Relaxed crystal structures

Mn3PtN (Pm-3m), relaxed in PBE:
{"group": "Pm-3m", "cell": {"a": 3.912}, "sites": [["Mn", "3c", 0, 0.5, 0.5], ["Pt", "1a", 0, 0, 0], ["N", "1b", 0.5, 0.5, 0.5]]}

Cr3PtN (Pm-3m), relaxed in PBE:
{"group": "Pm-3m", "cell": {"a": 3.875}, "sites": [["Cr", "3c", 0, 0.5, 0.5], ["Pt", "1a", 0, 0, 0], ["N", "1b", 0.5, 0.5, 0.5]]}
